Relaxed structures from a DFT study of B on C's site next to a vacancy of C in C (Fd-3m)

They can include metastable forms and reference structures, such as a clean host or a free molecule. Learned potentials proposed many of the starting structures, and made any amorphous part.

A periodic cell (BC254, charge +1), relaxed in DD-r2SCAN (17.3% exact exchange):
255
Lattice="-7.0916 7.0916 7.0916 7.0916 -7.0916 7.0916 7.0916 7.0916 -7.0916" pbc="T T T"
C 6.205 6.205 -6.205
C 7.091 5.317 -5.318
C 5.318 7.091 -5.318
C 6.204 4.432 -4.432
C 4.432 6.205 -4.432
C 3.545 3.546 -3.545
C 7.089 3.546 -3.545
C 5.317 5.319 -3.545
C 3.546 7.093 -3.546
C 2.658 2.659 -2.659
C 6.203 2.659 -2.659
C 4.432 4.432 -2.659
C 7.975 4.432 -2.658
C 2.661 6.207 -2.66
C 6.204 6.206 -2.659
C 4.432 7.978 -2.66
C 2.658 9.751 -2.659
C 3.545 1.772 -1.772
C 7.09 1.773 -1.773
C 10.628 1.768 -1.762
C 1.773 3.547 -1.773
C 5.317 3.545 -1.773
C 8.855 3.556 -1.766
C 3.544 5.319 -1.773
C 7.088 5.32 -1.771
C 5.317 7.093 -1.773
C 3.545 8.864 -1.774
C 1.773 10.637 -1.772
C 2.658 0.886 -0.885
C 6.204 0.887 -0.886
C 9.742 0.888 -0.879
C 0.889 2.66 -0.883
C 4.431 2.659 -0.886
C 7.976 2.656 -0.885
C 2.659 4.432 -0.886
C 6.203 4.43 -0.888
C 0.885 6.206 -0.886
C 4.434 6.205 -0.887
C 2.658 7.978 -0.888
C 0.886 9.753 -0.886
C -0.001 0 0
C 3.545 -0.001 0.002
C 7.092 0.003 -0.001
C 10.636 0 0.002
C 1.774 1.773 0.002
C 5.318 1.773 0
C 8.86 1.773 0.004
C -0.001 3.547 0.002
C 3.545 3.545 0.001
C 7.09 3.547 0.001
C 1.77 5.316 -0.001
C 5.318 5.315 -0.003
C 3.535 7.085 -0.007
C 1.764 8.855 -0.007
C 0 10.637 0.002
C 2.66 -0.889 0.888
C 6.204 -0.885 0.887
C 9.75 -0.886 0.888
C 0.886 0.886 0.887
C 4.431 0.886 0.887
C 7.975 0.887 0.889
C 11.523 0.886 0.887
C -0.888 2.659 0.887
C 2.659 2.659 0.888
C 6.204 2.659 0.887
C 9.749 2.66 0.888
C 0.885 4.432 0.888
C 4.431 4.431 0.886
C 7.977 4.431 0.887
C -0.889 6.207 0.889
C 2.658 6.204 0.887
C 6.202 6.198 0.879
C 0.884 7.978 0.887
C 4.442 7.987 0.899
C -0.888 9.751 0.887
C 2.673 9.753 0.901
C 0.888 11.522 0.888
C 3.475 8.793 1.704
C 3.55 -1.773 1.779
C 10.637 -1.773 1.774
C 1.773 -0.001 1.774
C 5.318 0.002 1.774
C 8.863 0.001 1.772
C -0.001 1.772 1.773
C 3.545 1.773 1.774
C 7.09 1.773 1.774
C 10.636 1.773 1.773
C -1.774 3.546 1.773
C 1.772 3.545 1.774
C 5.318 3.546 1.774
C 8.863 3.546 1.774
C -0.002 5.319 1.772
C 3.545 5.317 1.774
C 7.09 5.317 1.773
C -1.774 7.093 1.774
C 1.764 7.085 1.763
C 5.322 7.081 1.765
C -0.003 8.864 1.774
C -1.774 10.637 1.774
C 1.772 10.632 1.779
C 6.195 -2.672 2.671
C 9.751 -2.659 2.66
C 0.886 -0.887 2.658
C 4.432 -0.886 2.661
C 7.978 -0.886 2.663
C -0.887 0.886 2.659
C 2.658 0.886 2.66
C 6.204 0.887 2.66
C 9.75 0.887 2.66
C -2.66 2.659 2.66
C 0.885 2.659 2.66
C 4.431 2.659 2.66
C 7.977 2.66 2.66
C -0.888 4.432 2.66
C 2.657 4.431 2.66
C 6.204 4.432 2.66
C -2.661 6.205 2.66
C 0.884 6.205 2.663
C 4.431 6.205 2.66
C -0.888 7.978 2.66
C 2.671 7.987 2.671
C -2.66 9.751 2.66
C 0.885 9.75 2.661
C 5.315 -1.771 3.544
C 8.867 -1.77 3.547
C -0.002 0.001 3.548
C 3.545 0.002 3.546
C 7.089 0 3.546
C -1.774 1.773 3.546
C 1.772 1.773 3.546
C 5.318 1.773 3.546
C 8.863 1.773 3.546
C -3.546 3.545 3.546
C -0.002 3.545 3.546
C 3.545 3.546 3.546
C 7.091 3.546 3.547
C -1.774 5.319 3.546
C 1.769 5.315 3.547
C 5.318 5.319 3.546
C -3.547 7.091 3.547
C -0.001 7.093 3.546
C -1.774 8.864 3.546
C 1.77 8.867 3.544
C 3.475 -3.476 3.618
C 7.101 -3.538 3.551
C 1.764 -1.765 3.556
C 3.537 7.081 3.551
C 6.215 -4.389 4.444
C 4.442 -2.672 4.423
C 7.984 -2.652 4.431
C 2.658 -0.885 4.433
C 6.204 -0.887 4.433
C 0.885 0.887 4.432
C 4.432 0.887 4.432
C 7.977 0.887 4.432
C -0.888 2.659 4.432
C 2.658 2.659 4.432
C 6.204 2.66 4.433
C -2.66 4.432 4.433
C 0.883 4.43 4.432
C 4.431 4.432 4.433
C 7.978 4.432 4.433
C -4.434 6.205 4.433
C -0.888 6.206 4.432
C 2.651 6.198 4.431
C 6.203 6.206 4.431
C -2.661 7.978 4.433
C 0.886 7.978 4.433
C 4.388 7.967 4.444
C 2.671 9.74 4.423
C 7.095 -5.315 5.324
C 5.322 -3.538 5.33
C 3.535 -1.765 5.326
C 7.091 -1.772 5.32
C 1.77 0.003 5.32
C 5.317 0 5.318
C 8.862 -0.001 5.316
C -0.002 1.773 5.319
C 3.546 1.773 5.318
C 7.09 1.772 5.319
C -1.774 3.546 5.318
C 1.772 3.547 5.318
C 5.318 3.546 5.32
C -3.546 5.317 5.32
C 0 5.32 5.316
C 3.544 5.317 5.319
C 7.091 5.319 5.319
C -5.32 7.092 5.319
C -1.773 7.092 5.319
C 1.77 7.091 5.32
C 5.314 7.087 5.324
C 6.203 -6.204 6.205
C 4.431 -4.432 6.206
C 2.658 -2.659 6.207
C 6.202 -2.652 6.212
C 0.885 -0.887 6.205
C 4.434 -0.886 6.206
C -0.887 0.886 6.206
C 2.661 0.887 6.204
C 6.204 0.887 6.205
C -2.66 2.658 6.206
C 0.886 2.656 6.205
C 4.432 2.66 6.205
C -4.432 4.431 6.209
C -0.887 4.432 6.204
C 2.658 4.431 6.205
C 6.205 4.432 6.206
C -6.206 6.205 6.206
C -2.663 6.205 6.206
C 0.884 6.205 6.206
C 4.43 6.202 6.209
C 5.318 -5.319 7.092
C 3.545 -3.546 7.093
C 1.77 -1.771 7.094
C 5.318 -1.77 7.096
C -0.001 0 7.091
C 3.544 0.001 7.092
C 7.088 -0.001 7.09
C -1.776 1.775 7.09
C 1.776 1.773 7.089
C 5.317 1.773 7.092
C -3.542 3.541 7.092
C 3.545 3.546 7.092
C 0.005 3.556 7.084
C -5.318 5.317 7.094
C -1.764 5.326 7.084
C 1.774 5.321 7.09
C 5.318 5.317 7.094
C 4.431 -2.659 7.98
C 2.659 -0.886 7.979
C 0.892 0.888 7.971
C 4.432 0.887 7.979
C -0.897 2.648 7.991
C 2.659 2.66 7.978
C -2.662 4.418 7.993
C 0.886 4.432 7.978
C 4.432 4.432 7.979
C -1.703 3.615 8.796
C 3.545 -1.773 8.866
C 1.773 0 8.864
C 0.009 1.768 8.857
C 3.545 1.773 8.865
C 1.773 3.545 8.866
C 0.005 5.327 8.855
C -0.876 0.875 9.708
C -4.419 4.418 9.75
C 2.659 -2.66 9.752
C 0.889 -0.89 9.75
C 2.658 0.886 9.751
C 0.886 2.659 9.751
C 1.774 -1.775 10.638
C 0.004 -0.005 10.634
C 1.772 1.773 10.638
B -1.699 1.698 10.712
C 0.884 0.888 11.523

A periodic cell (BC254, net moment 1 μB), relaxed in DD-r2SCAN (17.3% exact exchange):
255
Lattice="-7.0916 7.0916 7.0916 7.0916 -7.0916 7.0916 7.0916 7.0916 -7.0916" pbc="T T T"
C 6.205 6.205 -6.205
C 7.091 5.319 -5.318
C 5.319 7.091 -5.319
C 6.205 4.431 -4.432
C 4.433 6.204 -4.432
C 7.092 3.545 -3.545
C 5.32 5.317 -3.546
C 3.545 7.09 -3.546
C 6.206 2.657 -2.658
C 9.75 2.66 -2.658
C 4.438 4.426 -2.658
C 7.977 4.432 -2.659
C 2.671 6.19 -2.656
C 6.204 6.205 -2.659
C 4.431 7.977 -2.66
C 3.545 1.771 -1.772
C 7.091 1.772 -1.771
C 10.636 1.773 -1.772
C 1.773 3.544 -1.772
C 5.321 3.543 -1.773
C 8.864 3.545 -1.772
C 3.553 5.309 -1.774
C 7.091 5.319 -1.773
C 1.783 7.045 -1.765
C 5.318 7.091 -1.773
C 3.542 8.862 -1.775
C 2.657 0.886 -0.887
C 6.205 0.886 -0.883
C 9.749 0.886 -0.884
C 0.886 2.658 -0.887
C 4.431 2.659 -0.887
C 7.977 2.658 -0.884
C 11.523 2.659 -0.887
C 2.66 4.429 -0.885
C 6.205 4.432 -0.887
C 9.749 4.432 -0.887
C 0.892 6.195 -0.879
C 4.433 6.203 -0.886
C 2.662 7.972 -0.884
C 6.204 7.978 -0.886
C 4.43 9.75 -0.887
C 2.658 11.523 -0.887
C 0.885 13.296 -0.886
C -0.001 0 0
C 3.543 0 0
C 7.091 0.001 0.007
C 10.639 0 -0.001
C 1.771 1.773 0
C 5.316 1.774 0.001
C 8.862 1.771 0.005
C 0.001 3.545 -0.001
C 3.545 3.545 0.001
C 7.091 3.548 -0.001
C 1.77 5.311 0.006
C 5.318 5.319 0
C 3.547 7.09 0.002
C 1.769 8.862 -0.003
C 5.317 8.865 0.001
C -0.003 10.64 0.002
C 3.545 10.637 0
C 1.772 12.41 0.001
C 2.658 -0.886 0.887
C 6.211 -0.88 0.899
C 0.885 0.886 0.887
C 4.423 0.89 0.883
C 7.973 0.882 0.897
C 11.527 0.887 0.883
C 2.655 2.66 0.886
C 6.2 2.666 0.883
C 9.75 2.66 0.886
C 0.885 4.429 0.89
C 4.43 4.435 0.886
C 7.977 4.436 0.883
C -0.887 6.206 0.886
C 2.658 6.204 0.888
C 6.204 6.206 0.887
C 0.885 7.977 0.885
C 4.432 7.978 0.888
C -0.889 9.75 0.888
C 2.658 9.75 0.885
C 0.885 11.525 0.888
C 3.547 -1.771 1.775
C 7.098 -1.768 1.787
C 1.771 0 1.773
C 5.322 0.008 1.787
C 8.862 0 1.785
C -0.001 1.773 1.773
C 3.54 1.776 1.773
C 7.09 1.771 1.785
C 10.643 1.77 1.766
C -1.773 3.546 1.772
C 1.769 3.545 1.775
C 5.314 3.55 1.773
C 8.861 3.552 1.766
C -0.002 5.319 1.773
C 3.543 5.32 1.774
C 7.09 5.32 1.772
C -1.774 7.091 1.773
C 1.771 7.092 1.773
C 5.318 7.092 1.774
C -0.001 8.864 1.773
C 3.545 8.865 1.773
C -1.773 10.636 1.774
C 1.772 10.638 1.773
C 8.059 -0.97 2.615
C 9.758 0.888 2.649
C 6.121 0.968 2.615
C 7.979 2.668 2.649
C 2.659 -2.658 2.659
C 6.211 -2.658 2.662
C 0.885 -0.886 2.66
C 4.433 -0.88 2.662
C -0.888 0.887 2.659
C 2.656 0.888 2.66
C 0.884 2.659 2.661
C 4.415 2.674 2.659
C -0.888 4.433 2.66
C 2.653 4.436 2.66
C 6.203 4.434 2.66
C -2.66 6.205 2.66
C 0.884 6.206 2.66
C 4.43 6.206 2.66
C -0.886 7.977 2.66
C 2.658 7.979 2.659
C -2.656 9.746 2.66
C 0.886 9.751 2.659
C 3.546 -3.544 3.544
C 7.093 -3.546 3.547
C 1.772 -1.773 3.546
C 5.334 -1.757 3.541
C 8.876 -1.785 3.547
C -0.001 0 3.546
C 3.544 0.002 3.547
C -1.774 1.773 3.546
C 1.77 1.773 3.547
C 5.306 1.786 3.547
C 8.87 1.779 3.499
C -3.545 3.548 3.544
C -0.002 3.546 3.547
C 7.088 3.546 3.546
C 3.536 3.554 3.547
C -1.774 5.319 3.547
C 1.769 5.321 3.547
C 5.316 5.321 3.546
C -3.547 7.091 3.547
C -0.001 7.092 3.547
C 3.544 7.093 3.546
C -1.771 8.861 3.547
C 1.772 8.865 3.546
C -3.539 10.629 3.547
C 6.205 -4.433 4.432
C 4.43 -2.661 4.436
C 7.982 -2.663 4.43
C 2.658 -0.885 4.432
C 0.884 0.887 4.432
C 4.427 0.891 4.43
C -0.888 2.66 4.433
C 2.655 2.661 4.433
C 6.189 2.672 4.436
C 9.751 2.661 4.427
C -2.659 4.433 4.433
C 0.884 4.433 4.434
C 4.425 4.439 4.433
C 7.976 4.432 4.431
C -4.433 6.204 4.433
C -0.887 6.206 4.434
C 2.656 6.208 4.433
C 6.204 6.206 4.432
C -2.659 7.977 4.434
C 0.885 7.978 4.434
C 4.431 7.978 4.433
C -4.431 9.748 4.433
C 6.159 -0.932 4.48
B 8.045 0.954 4.505
C 7.091 -5.319 5.318
C 5.319 -3.546 5.318
C 3.545 -1.772 5.318
C 7.102 -1.763 5.307
C 1.771 0.001 5.318
C 5.328 0.012 5.307
C -0.002 1.773 5.319
C 3.543 1.774 5.319
C 7.044 1.784 5.326
C -1.775 3.547 5.32
C 1.77 3.546 5.319
C 8.861 3.544 5.316
C 5.308 3.555 5.317
C -3.546 5.318 5.32
C -0.002 5.32 5.321
C 3.542 5.322 5.319
C 7.09 5.319 5.319
C -5.32 7.091 5.319
C -1.773 7.091 5.321
C 1.771 7.093 5.321
C 5.318 7.092 5.318
C 6.205 -6.205 6.204
C 6.201 -2.663 6.206
C 0.885 -0.885 6.204
C 4.428 -0.89 6.206
C 2.657 0.887 6.205
C 6.194 0.893 6.213
C 0.885 2.658 6.205
C 4.428 2.661 6.206
C 7.971 2.663 6.208
C -0.887 4.434 6.209
C 2.657 4.432 6.205
C 6.202 4.434 6.205
C -2.659 6.206 6.209
C 0.885 6.206 6.209
C 4.431 6.206 6.205
C 5.32 -5.319 7.089
C 3.545 -3.546 7.09
C 1.771 -1.771 7.089
C 5.319 -1.772 7.09
C -0.001 0 7.092
C 3.544 0.002 7.091
C 7.09 0 7.089
C 1.771 1.772 7.092
C 5.31 1.771 7.098
C -0.001 3.544 7.092
C 3.544 3.546 7.092
C -1.771 5.322 7.099
C 1.773 5.318 7.092
C 5.318 5.319 7.092
C 6.204 -4.432 7.977
C 4.431 -2.66 7.978
C 2.658 -0.887 7.977
C 0.885 0.886 7.978
C 4.428 0.886 7.982
C -0.887 2.66 7.979
C 2.659 2.656 7.978
C -2.659 4.434 7.98
C 0.889 4.425 7.975
C 4.433 4.431 7.978
C 2.664 6.201 7.975
C 3.545 -1.772 8.864
C 1.772 0 8.865
C -0.001 1.772 8.865
C 3.544 1.77 8.867
C -1.772 3.548 8.867
C 1.775 3.541 8.865
C 3.549 5.315 8.865
C 4.432 -4.433 9.749
C 2.658 -2.658 9.749
C 0.885 -0.887 9.751
C -0.887 0.886 9.752
C 2.658 0.885 9.752
C -2.659 2.66 9.751
C 0.887 2.657 9.751
C 2.673 4.416 9.75
C 1.772 -1.773 10.638
C -0.001 0 10.638
C -1.774 1.773 10.638
C 1.772 1.771 10.638
C 0.886 0.886 11.524

A periodic cell (BC254, charge -1, net moment 2 μB), relaxed in DD-r2SCAN (17.3% exact exchange):
255
Lattice="-7.0916 7.0916 7.0916 7.0916 -7.0916 7.0916 7.0916 7.0916 -7.0916" pbc="T T T"
C 6.205 6.204 -6.205
C 7.09 5.319 -5.318
C 5.319 7.09 -5.318
C 6.204 4.432 -4.431
C 4.432 6.204 -4.431
C 7.09 3.546 -3.544
C 5.318 5.318 -3.544
C 3.545 7.091 -3.545
C 6.203 2.66 -2.657
C 9.749 2.661 -2.659
C 4.431 4.431 -2.657
C 7.977 4.433 -2.658
C 2.659 6.204 -2.658
C 6.205 6.205 -2.658
C 4.432 7.977 -2.659
C 2.66 9.748 -2.657
C 7.091 1.774 -1.771
C 10.635 1.774 -1.772
C 5.32 3.548 -1.768
C 8.866 3.547 -1.773
C 3.546 5.319 -1.771
C 7.093 5.321 -1.769
C 1.772 7.091 -1.772
C 5.319 7.094 -1.773
C 3.545 8.863 -1.772
C 1.77 10.628 -1.763
C 6.203 0.889 -0.886
C 9.749 0.886 -0.885
C 13.294 0.886 -0.885
C 4.432 2.66 -0.885
C 7.978 2.661 -0.884
C 2.66 4.431 -0.886
C 6.21 4.438 -0.877
C 0.886 6.204 -0.885
C 4.433 6.207 -0.884
C 2.658 7.977 -0.885
C 0.886 9.745 -0.88
C 2.658 11.522 -0.885
C 7.09 0.001 0.001
C 10.634 -0.001 0.004
C 1.772 1.772 -0.003
C 5.32 1.778 0.003
C 8.866 1.772 0.002
C 0 3.546 0
C 3.55 3.548 0.003
C 7.103 3.553 0.008
C 1.773 5.318 0.001
C 5.325 5.331 0.008
C -0.001 7.09 0.002
C 3.544 7.094 0.002
C 1.771 8.862 0.004
C -0.002 10.637 0.001
C 1.771 12.41 -0.001
C 2.658 -0.886 0.885
C 6.204 -0.886 0.887
C 9.748 -0.887 0.889
C 0.886 0.886 0.885
C 4.431 0.889 0.886
C 7.977 0.888 0.888
C 11.525 0.884 0.888
C -0.887 2.659 0.887
C 2.66 2.66 0.886
C 6.21 2.668 0.893
C 9.758 2.652 0.89
C 0.886 4.432 0.887
C 4.44 4.438 0.893
C 8.025 4.434 0.889
C -0.888 6.204 0.888
C 2.66 6.205 0.888
C 6.206 6.253 0.889
C 0.885 7.976 0.889
C 4.424 7.986 0.89
C -0.888 9.751 0.888
C 2.655 9.753 0.888
C 0.884 11.525 0.887
C 3.544 -1.772 1.772
C 7.09 -1.773 1.773
C 10.636 -1.774 1.775
C 1.772 0 1.772
C 5.318 0.001 1.773
C 8.863 0 1.775
C 0 1.772 1.772
C 3.546 1.774 1.774
C 7.093 1.776 1.776
C 10.642 1.768 1.773
C -1.773 3.545 1.773
C 1.773 3.546 1.773
C 8.879 3.538 1.77
C 5.325 3.553 1.786
C -0.001 5.319 1.773
C 3.548 5.321 1.776
B 7.093 5.321 1.776
C 1.772 7.091 1.775
C 5.309 7.107 1.77
C -0.002 8.864 1.775
C 3.539 8.87 1.773
C -1.774 10.637 1.774
C 1.77 10.639 1.773
C 2.656 -2.657 2.66
C 6.205 -2.66 2.659
C 9.749 -2.661 2.66
C 0.886 -0.886 2.66
C 4.432 -0.886 2.659
C 7.977 -0.887 2.66
C -0.885 0.885 2.66
C 2.659 0.887 2.659
C 6.205 0.888 2.66
C 9.751 0.885 2.661
C -2.655 2.654 2.66
C 0.886 2.66 2.659
C 4.433 2.661 2.661
C 7.979 2.661 2.662
C -0.888 4.433 2.659
C 2.66 4.433 2.66
C 6.206 4.434 2.708
C 9.75 4.425 2.663
C 0.885 6.206 2.66
C 4.433 6.207 2.662
C -0.89 7.978 2.66
C 2.657 7.979 2.661
C 6.197 7.979 2.663
C 0.884 9.752 2.661
C 3.542 -3.542 3.545
C 1.771 -1.772 3.546
C 5.319 -1.773 3.544
C 8.864 -1.774 3.547
C 0 0 3.546
C 3.545 0 3.545
C 7.092 0 3.546
C -1.771 1.771 3.545
C 1.772 1.773 3.545
C 5.319 1.772 3.548
C 8.864 1.772 3.547
C -3.538 3.536 3.545
C -0.001 3.548 3.544
C 3.544 3.547 3.548
C -1.776 5.319 3.545
C 1.772 5.32 3.546
C -0.002 7.092 3.547
C 3.544 7.092 3.547
C -1.777 8.863 3.547
C 1.771 8.865 3.547
C 7.087 3.538 3.562
C 8.903 5.242 3.586
C 5.309 5.315 3.562
C 7.014 7.132 3.587
C 6.202 -4.432 4.432
C 4.433 -2.658 4.43
C 7.977 -2.661 4.432
C 2.659 -0.886 4.431
C 6.206 -0.887 4.431
C 0.886 0.888 4.431
C 4.432 0.886 4.432
C 7.978 0.885 4.434
C -0.886 2.661 4.43
C 2.658 2.661 4.432
C 6.207 2.652 4.441
C -2.66 4.43 4.432
C 0.885 4.435 4.431
C 4.424 4.435 4.441
C 7.98 4.425 4.433
C -0.89 6.206 4.432
C 2.657 6.206 4.434
C 6.197 6.208 4.433
C -2.668 7.974 4.428
C 0.884 7.979 4.433
C 4.428 7.98 4.434
C 7.089 -5.319 5.319
C 5.318 -3.545 5.318
C 8.864 -3.549 5.318
C 3.55 -1.773 5.314
C 7.092 -1.774 5.319
C 1.772 0.001 5.319
C 5.321 -0.001 5.317
C -0.001 1.779 5.314
C 3.545 1.774 5.318
C 7.09 1.768 5.325
C -1.774 3.547 5.318
C 1.771 3.549 5.317
C 5.316 3.545 5.322
C -3.547 5.318 5.319
C -0.002 5.32 5.319
C 3.539 5.318 5.325
C 7.091 5.319 5.315
C -1.777 7.092 5.318
C 1.771 7.092 5.32
C 5.308 7.09 5.329
C -3.549 8.862 5.317
C 4.432 -4.432 6.206
C 7.976 -4.433 6.205
C 2.666 -2.657 6.199
C 6.205 -2.659 6.206
C 0.887 -0.885 6.208
C 4.437 -0.886 6.2
C -0.885 0.895 6.199
C 2.66 0.888 6.202
C 6.205 0.884 6.208
C -2.661 2.661 6.206
C 0.886 2.665 6.2
C 4.431 2.659 6.207
C -0.888 4.433 6.206
C 2.655 4.434 6.208
C 6.205 4.433 6.204
C -2.661 6.205 6.205
C 0.884 6.206 6.206
C 4.425 6.206 6.211
C 7.975 6.203 6.2
C -4.438 7.974 6.198
C 5.318 -5.319 7.093
C 3.548 -3.547 7.091
C 1.788 -1.776 7.084
C 5.318 -1.773 7.091
C -0.004 0.016 7.084
C 3.554 -0.001 7.083
C -1.775 1.776 7.091
C 1.77 1.782 7.083
C 5.318 1.772 7.093
C -3.548 3.547 7.093
C -0.002 3.547 7.091
C 3.544 3.546 7.093
C -1.774 5.32 7.092
C 1.77 5.319 7.094
C 5.317 5.318 7.093
C -3.548 7.092 7.089
C 7.091 7.091 7.09
C 4.43 -2.659 7.979
C 2.659 -0.884 7.971
C 0.888 0.887 7.971
C 4.432 0.886 7.977
C -0.887 2.658 7.979
C 2.658 2.66 7.977
C -2.66 4.433 7.978
C 0.884 4.432 7.979
C 4.431 4.432 7.979
C 1.812 0.041 8.788
C 3.54 -1.773 8.865
C 5.316 -0.001 8.865
C -0.001 1.769 8.865
C 3.545 1.773 8.864
C -1.775 3.547 8.865
C 1.771 3.544 8.865
C 4.426 -0.889 9.749
C 2.641 0.869 9.739
C 0.883 2.654 9.749
C -2.666 2.665 9.752
C 4.43 2.659 9.751
C 3.532 -0.008 10.63
C -1.784 1.782 10.637
C 1.764 1.76 10.63
C -0.001 3.544 10.637
C 3.543 3.543 10.638
C 2.641 -0.899 11.507
C 0.873 0.869 11.507
C 2.654 2.652 11.52
C 1.764 -0.008 12.398
